Relaxed surfaces of CsLi17O36Nb18 (P-3)

Miller indices refer to the conventional cell with roughly a = 5.0 Å, c = 33.6 Å. A slab's termination, or an adsorbate's site, needn't be the most stable one. Unless it was free, the lattice is the bulk crystal's, which may come from another functional.

A (11-21) slab (5 Cs, 85 Li, 90 Nb and 180 O atoms), relaxed in r2SCAN with the first 195 atoms held:
360
Lattice="8.7306 0 0 -4.3653 33.6812 0 0 0 31.7609" pbc="T T F"
Li 1.455 10.961 12.587
Li 4.365 10.962 12.587
Li 7.276 10.969 12.587
O 0.004 22.441 12.566
O 2.907 22.441 12.566
O 5.82 22.442 12.573
O 0.023 19.814 12.745
Nb -1.455 31.585 12.725
Nb 1.455 31.585 12.725
Nb 4.365 31.585 12.725
O 2.881 19.815 12.755
O 5.826 19.818 12.795
Li 1.455 5.765 12.977
Li 4.365 5.765 12.977
Li 7.276 5.765 12.977
O -1.455 27.703 13.016
O 1.455 27.703 13.016
O 4.365 27.703 13.016
Nb 0.012 13.628 13.235
Nb 2.909 13.626 13.216
Nb 5.81 13.628 13.237
O -1.455 25.068 13.213
O 1.455 25.068 13.214
O 4.365 25.068 13.213
Li 1.455 0.566 13.367
Li 4.365 0.566 13.367
Li 7.276 0.566 13.367
O 0 9.745 13.521
O 2.91 9.745 13.521
O 5.82 9.745 13.521
Nb -1.444 21.185 13.497
Nb 1.457 21.186 13.518
Nb 4.353 21.185 13.5
O 0 7.109 13.719
O 2.91 7.109 13.719
O 5.82 7.109 13.719
Li -2.91 29.048 13.757
Li 0 29.048 13.757
Li 2.91 29.048 13.757
O -1.461 14.995 13.939
Nb 0 3.228 14.01
Nb 2.91 3.228 14.01
Nb 5.82 3.228 14.01
O 1.484 14.998 13.979
O 4.342 14.999 13.989
Li -2.91 23.844 14.148
Li 0 23.85 14.147
Li 2.91 23.851 14.147
O -1.455 12.371 14.162
O 1.459 12.372 14.169
O 4.361 12.372 14.168
O -1.455 33.028 14.301
O 1.455 33.028 14.301
O 4.365 33.028 14.301
Nb 1.455 8.49 14.458
Nb 4.365 8.49 14.458
Nb 7.276 8.49 14.457
Li 5.82 19.118 14.502
O -1.455 30.393 14.499
O 1.455 30.393 14.499
O 4.365 30.393 14.499
Cs 0 17.501 14.624
O 1.455 4.609 14.749
O 4.365 4.609 14.749
O 7.276 4.609 14.749
Li 2.91 15.883 14.745
Nb -1.455 26.511 14.79
Nb 1.455 26.511 14.79
Nb 4.365 26.511 14.79
O 1.455 1.973 14.947
O 4.365 1.973 14.947
O 7.276 1.973 14.947
Li 0 11.151 15.1
Li 2.91 11.158 15.1
Li 5.82 11.15 15.1
O -1.459 22.63 15.079
O 1.455 22.63 15.086
O 4.369 22.63 15.08
Nb -2.91 31.773 15.238
Nb 0 31.773 15.238
Nb 2.91 31.773 15.238
O -1.484 20.003 15.268
O 1.461 20.006 15.309
O 4.389 20.003 15.258
Li 0 5.954 15.49
Li 2.91 5.954 15.49
Li 5.82 5.954 15.49
O -2.91 27.892 15.529
O 0 27.892 15.529
O 2.91 27.892 15.529
Nb -1.457 13.815 15.73
Nb 4.377 13.816 15.748
O -2.91 25.256 15.727
O 0 25.256 15.727
O 2.91 25.256 15.727
Nb 1.444 13.816 15.751
Li 0 0.754 15.88
Li 2.91 0.754 15.88
Li 5.82 0.754 15.88
O 1.455 9.934 16.034
O 4.366 9.934 16.034
O 7.275 9.934 16.034
Nb -0.012 21.374 16.013
Nb 2.921 21.373 16.01
Nb 5.822 21.375 16.031
O 1.455 7.298 16.232
O 4.365 7.298 16.232
O 7.276 7.298 16.232
Li -1.455 29.236 16.271
Li 1.455 29.236 16.271
Li 4.365 29.236 16.271
Nb 1.455 3.417 16.523
Nb 4.365 3.417 16.523
Nb 7.276 3.417 16.523
O -0.023 15.187 16.503
O 2.904 15.184 16.452
O 5.85 15.187 16.492
O -0.004 12.56 16.681
O 2.911 12.56 16.675
O 5.824 12.56 16.682
Li -1.455 24.04 16.661
Li 1.455 24.032 16.661
Li 4.365 24.039 16.661
O -2.91 33.217 16.814
O 0 33.217 16.814
O 2.91 33.217 16.814
Nb 0 8.679 16.971
Nb 2.91 8.679 16.971
Nb 5.82 8.679 16.971
Li 1.455 19.307 17.016
O -2.91 30.581 17.012
O 0 30.581 17.012
O 2.91 30.581 17.012
Cs 4.365 17.689 17.137
O 0 4.797 17.262
O 2.91 4.797 17.262
O 5.82 4.797 17.262
Li -1.455 16.072 17.258
Nb -2.91 26.7 17.303
Nb 0 26.7 17.303
Nb 2.91 26.7 17.303
O 0 2.162 17.46
O 2.91 2.162 17.46
O 5.82 2.162 17.46
Li -1.455 11.346 17.613
Li 1.455 11.339 17.614
Li 4.365 11.339 17.614
O -2.911 22.819 17.599
O 0.004 22.818 17.593
O 2.907 22.818 17.592
O 0.023 20.191 17.772
O 2.881 20.192 17.782
O 5.826 20.195 17.822
Nb -1.455 31.962 17.751
Nb 1.455 31.962 17.751
Nb 4.365 31.962 17.751
Li 1.455 6.142 18.004
Li 4.365 6.142 18.004
Li 7.276 6.142 18.004
O -1.455 28.08 18.042
O 1.455 28.08 18.042
O 4.365 28.08 18.042
Nb 2.909 14.003 18.243
O -1.455 25.445 18.24
O 1.455 25.445 18.24
O 4.365 25.445 18.24
Nb 0.012 14.005 18.261
Nb 5.81 14.005 18.264
Li 1.455 0.943 18.394
Li 4.365 0.943 18.394
Li 7.276 0.943 18.394
O 0 10.122 18.547
O 2.91 10.122 18.547
O 5.82 10.122 18.548
Nb -1.444 21.562 18.524
Nb 1.457 21.564 18.544
Nb 4.353 21.562 18.526
O 0 7.487 18.745
O 2.91 7.487 18.745
O 5.82 7.487 18.745
Li -2.91 29.425 18.784
Li 0 29.425 18.784
Li 2.91 29.425 18.784
Nb 0 3.605 19.036
Nb 2.91 3.605 19.036
Nb 5.82 3.605 19.036
O -1.461 15.372 18.966
O 1.484 15.375 19.006
O 4.342 15.376 19.016
O -1.455 12.748 19.188
O 1.459 12.749 19.195
O 4.361 12.749 19.195
Li -2.91 24.221 19.174
Li 0 24.228 19.174
Li 2.91 24.228 19.174
Nb 0 13.025 8.278
Nb 2.899 13.007 8.268
Nb 5.799 13.032 8.282
O -1.471 14.387 8.788
O 4.321 14.432 8.819
O 1.473 14.465 8.806
Cs -0.378 16.88 8.838
Nb 0 2.851 9.096
Nb 2.91 2.851 9.096
Nb 5.82 2.851 9.096
O -1.466 11.831 9.194
O 1.444 11.828 9.215
O 4.361 11.829 9.212
Li 2.916 15.47 9.537
O 1.455 4.236 9.741
O 4.365 4.236 9.741
O 7.276 4.236 9.741
O 1.455 1.581 9.945
O 4.365 1.581 9.945
O 7.276 1.581 9.945
Nb -1.455 26.162 9.866
Nb 1.455 26.162 9.866
Nb 4.365 26.162 9.866
Li 5.817 10.665 10.249
Li 0.003 10.666 10.251
Li 2.908 10.673 10.255
O -2.91 27.536 10.521
O 0 27.536 10.521
O 2.91 27.536 10.521
Li 0 5.641 10.611
Li 2.91 5.64 10.611
Li 5.82 5.641 10.611
Nb -1.461 13.366 10.694
Nb 1.437 13.387 10.709
Nb 4.375 13.382 10.709
O -2.91 24.894 10.698
O 0 24.894 10.697
O 2.91 24.895 10.697
Li 0 0.32 11.016
Li 2.91 0.32 11.016
Li 5.82 0.32 11.016
O 1.455 9.53 11.109
O 4.365 9.53 11.109
O 7.275 9.531 11.108
O 1.455 6.919 11.3
O 4.365 6.919 11.3
O 7.275 6.919 11.301
O 2.91 14.744 11.344
O -0.034 14.758 11.406
O 5.852 14.758 11.422
Li -1.455 28.941 11.398
Li 1.455 28.941 11.398
Li 4.365 28.941 11.398
Nb 1.455 3.036 11.506
Nb 4.365 3.036 11.506
Nb 7.276 3.036 11.506
O -0.002 12.169 11.683
O 2.906 12.176 11.671
O 5.818 12.168 11.686
Cs 4.455 17.503 11.806
Li -1.457 23.576 11.778
Li 1.454 23.576 11.779
Li 4.368 23.576 11.776
Nb 0 8.285 11.934
Nb 2.91 8.284 11.934
Nb 5.82 8.285 11.934
Li 1.436 19.123 11.873
O -2.91 32.839 11.89
O 0 32.839 11.89
O 2.91 32.839 11.89
O -2.91 30.223 12.085
O 0 30.223 12.085
O 2.91 30.223 12.085
O 0 4.405 12.245
O 2.91 4.405 12.245
O 5.82 4.405 12.245
Li -1.437 15.7 12.183
Nb -2.91 26.323 12.283
Nb 0 26.324 12.283
Nb 2.91 26.324 12.283
O 0 1.796 12.444
O 2.91 1.796 12.444
O 5.82 1.796 12.444
O -1.455 33.394 19.318
O 1.455 33.394 19.318
O 4.365 33.394 19.318
Nb 1.455 8.866 19.479
Nb 4.365 8.866 19.479
Nb 7.275 8.866 19.478
O -1.455 30.785 19.516
O 1.455 30.785 19.516
O 4.365 30.785 19.516
Li 5.782 19.492 19.627
O 1.455 4.967 19.676
O 4.365 4.967 19.676
O 7.276 4.967 19.676
Nb -1.455 26.902 19.828
Nb 1.455 26.903 19.828
Nb 4.366 26.902 19.828
O 1.455 2.351 19.871
O 4.365 2.351 19.871
O 7.276 2.351 19.871
Li 2.941 16.057 19.86
Li -0.004 11.604 19.988
Li 2.912 11.605 19.986
Li 5.822 11.607 19.99
O -1.452 23.015 20.082
O 1.455 23.013 20.095
O 4.367 23.022 20.081
Cs -0.215 17.606 20.196
O -1.482 20.426 20.326
O 4.383 20.449 20.33
Nb -2.91 32.154 20.255
Nb 0 32.154 20.255
Nb 2.91 32.154 20.255
Li 0 6.249 20.364
Li 2.91 6.249 20.363
Li 5.82 6.249 20.364
O 1.457 20.431 20.417
O -2.91 28.269 20.461
O 0 28.269 20.461
O 2.91 28.269 20.461
Li 0 1.189 20.745
Li 2.91 1.189 20.745
Li 5.82 1.189 20.745
O -2.91 25.656 20.656
O 0.001 25.656 20.655
O 2.909 25.657 20.654
Nb -0.01 21.796 21.049
Nb 2.927 21.804 21.048
O 1.455 10.298 21.061
O 4.365 10.298 21.061
O 7.276 10.299 21.06
Nb 5.822 21.811 21.063
Li -1.455 29.547 21.15
Li 1.455 29.547 21.15
Li 4.365 29.547 21.15
O 1.455 7.653 21.239
O 4.365 7.653 21.239
O 7.275 7.654 21.239
Li -1.45 24.512 21.516
Li 1.456 24.511 21.505
Li 4.36 24.516 21.514
O -2.91 33.609 21.816
O 0 33.609 21.816
O 2.91 33.609 21.816
Nb 0 9.029 21.894
Nb 2.91 9.028 21.894
Nb 5.82 9.029 21.894
O -2.91 30.954 22.02
O 0 30.954 22.02
O 2.91 30.954 22.02
Li 1.51 19.733 22.242
O -2.901 23.332 22.588
O -0.006 23.338 22.567
O 2.924 23.346 22.565
Nb -1.455 32.339 22.665
Nb 1.455 32.339 22.665
Nb 4.365 32.339 22.665
O 0.059 20.736 22.925
O 2.881 20.758 22.936
O 5.824 20.789 22.924
Nb -1.449 22.106 23.469
Nb 4.375 22.119 23.472
Nb 1.461 22.171 23.493

A (11-22) slab (5 Cs, 85 Li, 90 Nb and 180 O atoms), relaxed in r2SCAN with the first 240 atoms held:
360
Lattice="8.7306 0 0 0 33.9629 0 0 0 33.568" pbc="T T F"
Li 0 29.555 12.573
Li 2.91 29.555 12.573
Li 5.82 29.555 12.573
Li 1.455 11.432 12.744
Li 4.365 11.432 12.744
Li 7.276 11.439 12.743
O 1.455 33.565 12.821
O 4.365 33.565 12.821
O 7.276 33.565 12.821
O 0 4.882 12.878
O 2.91 4.882 12.878
O 5.82 4.882 12.878
Nb 0.012 14.138 13.193
Nb 2.909 14.136 13.175
Nb 5.81 14.139 13.195
O 1.455 30.951 13.213
O 4.365 30.951 13.213
O 7.276 30.951 13.213
O 0 2.269 13.27
O 2.91 2.269 13.27
O 5.82 2.269 13.27
Li 0 24.401 13.347
Li 2.91 24.401 13.346
Li 5.82 24.394 13.348
Li 1.455 6.278 13.518
Li 4.365 6.278 13.518
Li 7.276 6.278 13.518
O 0 10.288 13.766
O 2.91 10.287 13.765
O 5.82 10.288 13.766
O 1.484 15.56 13.834
O 4.342 15.562 13.844
O 7.27 15.554 13.794
Nb 1.455 27.102 13.791
Nb 4.365 27.102 13.791
Nb 7.275 27.102 13.791
Nb 0 32.382 13.848
Nb 2.91 32.382 13.848
Nb 5.82 32.382 13.848
Li 5.82 19.708 14.051
O 0 7.674 14.158
O 2.91 7.674 14.158
O 5.82 7.674 14.158
O 1.459 12.955 14.217
O 4.361 12.955 14.217
O 7.276 12.954 14.211
Li 1.455 1.122 14.292
Li 4.365 1.122 14.292
Li 7.276 1.122 14.292
Cs 0 18.104 14.292
O 1.455 23.253 14.373
O 4.369 23.252 14.367
O 7.272 23.252 14.366
O 0 28.533 14.425
O 2.91 28.533 14.425
O 5.82 28.533 14.425
Li 2.91 16.499 14.532
Nb 0 3.825 14.735
Nb 2.91 3.825 14.735
Nb 5.82 3.825 14.735
O 4.389 20.646 14.739
O 7.246 20.647 14.749
Nb 1.455 9.105 14.793
Nb 4.365 9.105 14.793
Nb 7.276 9.105 14.792
O 1.461 20.653 14.789
O 0 25.92 14.817
O 2.91 25.92 14.817
O 5.82 25.92 14.818
Li 1.455 29.929 15.065
Li 4.365 29.929 15.065
Li 7.276 29.929 15.065
Li 0 11.806 15.237
Li 2.91 11.813 15.236
Li 5.82 11.806 15.237
O 0 33.939 15.313
O 2.91 33.939 15.313
O 5.82 33.939 15.313
O 1.455 5.256 15.37
O 4.365 5.256 15.37
O 7.276 5.256 15.37
Nb 2.921 22.068 15.388
Nb 5.822 22.072 15.408
Nb 8.719 22.069 15.39
Nb 1.444 14.513 15.688
Nb 4.377 14.512 15.685
Nb 7.274 14.51 15.667
O 0 31.325 15.705
O 2.91 31.325 15.705
O 5.82 31.325 15.705
O 1.455 2.643 15.762
O 4.365 2.643 15.762
O 7.276 2.643 15.762
Li 1.455 24.768 15.84
Li 4.365 24.775 15.839
Li 7.276 24.776 15.839
Li 0 6.652 16.01
Li 2.91 6.652 16.01
Li 5.82 6.652 16.01
O 1.455 10.662 16.258
O 4.366 10.662 16.258
O 7.275 10.662 16.258
O 2.904 15.928 16.287
O 5.85 15.934 16.326
O 8.707 15.936 16.336
Nb 0 27.476 16.283
Nb 2.91 27.476 16.283
Nb 5.82 27.476 16.283
Nb 1.455 32.756 16.34
Nb 4.365 32.756 16.34
Nb 7.276 32.756 16.34
Li 1.455 20.082 16.543
O 1.455 8.048 16.65
O 4.365 8.048 16.65
O 7.276 8.048 16.65
O 2.911 13.328 16.703
O 5.824 13.329 16.71
O 8.727 13.329 16.709
Li 0 1.496 16.784
Li 2.91 1.496 16.784
Li 5.82 1.496 16.784
Cs 4.365 18.478 16.784
O 0.004 23.626 16.859
O 2.907 23.626 16.858
O 5.82 23.627 16.865
O 1.455 28.907 16.918
O 4.365 28.907 16.918
O 7.276 28.907 16.918
Li 7.276 16.873 17.025
Nb 1.455 4.199 17.228
Nb 4.365 4.199 17.228
Nb 7.276 4.199 17.228
O 0.023 21.02 17.232
O 2.881 21.021 17.242
Nb 0 9.479 17.285
Nb 2.91 9.479 17.285
Nb 5.82 9.479 17.285
O 5.826 21.027 17.281
O 1.455 26.294 17.31
O 4.365 26.294 17.31
O 7.276 26.294 17.31
Li 0 30.303 17.558
Li 2.91 30.303 17.558
Li 5.82 30.303 17.558
Li 1.455 12.18 17.729
Li 4.365 12.18 17.729
Li 7.276 12.187 17.728
O 1.455 0.35 17.806
O 4.365 0.35 17.806
O 7.276 0.35 17.806
O 0 5.63 17.863
O 2.91 5.63 17.863
O 5.82 5.63 17.863
Nb 1.457 22.446 17.901
Nb 4.353 22.443 17.883
Nb 7.286 22.442 17.88
Nb 0.012 14.887 18.178
Nb 2.909 14.884 18.16
Nb 5.81 14.887 18.18
O 1.455 31.699 18.198
O 4.365 31.699 18.198
O 7.276 31.699 18.198
O 0 3.017 18.255
O 2.91 3.017 18.255
O 5.82 3.017 18.255
Li 0 25.149 18.331
Li 2.91 25.15 18.331
Li 5.82 25.142 18.332
Li 1.455 7.026 18.503
Li 4.365 7.026 18.503
Li 7.276 7.026 18.503
O 0 11.036 18.75
O 2.91 11.036 18.75
O 5.82 11.036 18.751
O 1.484 16.308 18.819
O 4.342 16.31 18.829
O 7.27 16.302 18.779
Nb 1.455 27.85 18.776
Nb 4.365 27.85 18.775
Nb 7.275 27.85 18.775
Nb 0 33.131 18.832
Nb 2.91 33.131 18.832
Nb 5.82 33.131 18.832
Li 5.82 20.456 19.036
O 0 8.422 19.143
O 2.91 8.422 19.143
O 5.82 8.422 19.143
O 1.459 13.703 19.202
O 4.361 13.703 19.201
O 7.276 13.702 19.195
Li 1.455 1.87 19.276
Li 4.365 1.87 19.276
Li 7.276 1.87 19.276
Cs 0 18.852 19.276
O 1.455 24.001 19.357
O 4.369 24 19.351
O 7.272 24 19.351
O 0 29.281 19.41
O 2.91 29.281 19.41
O 5.82 29.281 19.41
Li 2.91 17.247 19.517
Nb 0 4.573 19.72
Nb 2.91 4.573 19.72
Nb 5.82 4.573 19.72
O 4.389 21.394 19.724
O 7.246 21.395 19.734
Nb 1.455 9.854 19.777
Nb 4.365 9.854 19.777
Nb 7.276 9.854 19.777
O 1.461 21.401 19.774
O 0 26.668 19.802
O 2.91 26.668 19.802
O 5.82 26.668 19.803
Li 1.455 30.677 20.05
Li 4.365 30.677 20.05
Li 7.276 30.677 20.05
Li 0 12.555 20.221
Li 2.91 12.561 20.22
Li 5.82 12.554 20.222
O 0 0.724 20.298
O 2.91 0.724 20.298
O 5.82 0.724 20.298
O 1.455 6.004 20.355
O 4.365 6.004 20.355
O 7.276 6.004 20.355
Nb 2.921 22.817 20.372
Nb 5.822 22.82 20.393
Nb 8.719 22.817 20.375
O 1.455 3.391 20.747
O 4.365 3.391 20.747
O 7.276 3.391 20.747
O 0 32.073 20.69
O 2.91 32.073 20.69
O 5.82 32.073 20.69
Li 1.455 25.516 20.825
Li 4.365 25.523 20.824
Li 7.276 25.524 20.824
Li 0 7.4 20.995
Li 2.91 7.4 20.995
Li 5.82 7.4 20.995
Nb 2.893 13.124 8.279
Nb 5.806 13.201 8.299
Nb 8.709 13.182 8.297
O 1.469 14.577 8.714
O 4.294 14.605 8.727
O 7.263 14.555 8.736
O 1.431 12.034 9.303
O 4.365 12.043 9.298
O 7.255 12.052 9.28
Li 2.828 15.667 9.267
Nb 0 3.105 9.854
Nb 2.91 3.105 9.854
Nb 5.82 3.105 9.854
O 1.455 4.525 10.401
O 4.365 4.525 10.401
O 7.276 4.525 10.401
Li 0 10.962 10.436
Li 2.906 10.965 10.445
Li 5.814 10.966 10.432
Nb 1.428 13.694 10.69
Nb 4.368 13.701 10.686
Nb 7.267 13.696 10.679
O 1.455 1.903 10.78
O 4.365 1.903 10.78
O 7.276 1.903 10.78
Li 0 5.993 11.168
Li 2.91 5.992 11.167
Li 5.821 5.993 11.168
O 2.895 15.116 11.199
O 5.834 15.14 11.305
O 8.709 15.102 11.303
O 1.455 9.897 11.376
O 4.364 9.898 11.375
O 7.274 9.898 11.373
Nb 0 26.743 11.378
Nb 2.91 26.743 11.378
Nb 5.82 26.743 11.378
Cs 4.178 17.573 11.571
O 2.905 12.569 11.738
O 1.455 7.31 11.759
O 4.365 7.31 11.759
O 7.275 7.31 11.759
O 5.812 12.57 11.75
O 8.722 12.561 11.754
Li 0 0.673 11.931
Li 2.91 0.673 11.931
Li 5.82 0.673 11.931
Li 7.317 16.142 11.922
O 1.455 28.168 11.922
O 4.365 28.168 11.922
O 7.275 28.168 11.922
Nb 1.455 3.451 12.248
Nb 4.365 3.451 12.248
Nb 7.276 3.451 12.248
Nb 0 8.717 12.291
Nb 2.91 8.716 12.292
Nb 5.82 8.717 12.291
O 1.455 25.54 12.312
O 4.365 25.539 12.312
O 7.276 25.539 12.312
O 1.455 11.416 21.256
O 4.365 11.416 21.256
O 7.275 11.416 21.256
Nb 0 28.238 21.277
Nb 2.91 28.238 21.277
Nb 5.821 28.239 21.276
Nb 1.455 33.504 21.32
Nb 4.365 33.504 21.32
Nb 7.276 33.504 21.32
Li 0 2.32 21.637
Li 2.91 2.32 21.637
Li 5.82 2.32 21.637
O 1.455 8.788 21.646
O 4.365 8.788 21.646
O 7.276 8.787 21.646
Li 1.414 20.813 21.646
O 0.008 24.394 21.814
O 2.919 24.386 21.818
O 5.826 24.386 21.83
O 1.455 29.645 21.809
O 4.365 29.645 21.809
O 7.276 29.646 21.809
Cs 4.553 19.382 21.996
Nb 0 10.212 22.19
Nb 2.91 10.212 22.19
Nb 5.82 10.212 22.19
O 1.456 27.057 22.195
O 4.367 27.057 22.193
O 7.276 27.058 22.192
O 2.896 21.815 22.263
O 0.021 21.853 22.265
O 5.835 21.84 22.369
Li 0 30.963 22.4
Li 2.91 30.962 22.4
Li 5.82 30.963 22.401
O 1.455 1.089 22.788
O 4.365 1.089 22.788
O 7.276 1.089 22.788
Nb 1.464 23.26 22.889
Nb 4.363 23.254 22.882
Nb 7.302 23.262 22.877
Li 0 25.994 23.132
Li 2.916 25.989 23.136
Li 5.824 25.99 23.122
O 1.455 32.43 23.167
O 4.365 32.43 23.167
O 7.275 32.43 23.167
Nb 0 33.85 23.714
Nb 2.91 33.85 23.714
Nb 5.82 33.85 23.714
Li 5.902 21.289 24.301
O 1.476 24.903 24.288
O 4.366 24.912 24.27
O 7.3 24.922 24.265
O 4.437 22.35 24.841
O 1.468 22.4 24.832
O 7.261 22.379 24.854
Nb 0.022 23.774 25.27
Nb 2.925 23.754 25.269
Nb 5.838 23.831 25.289
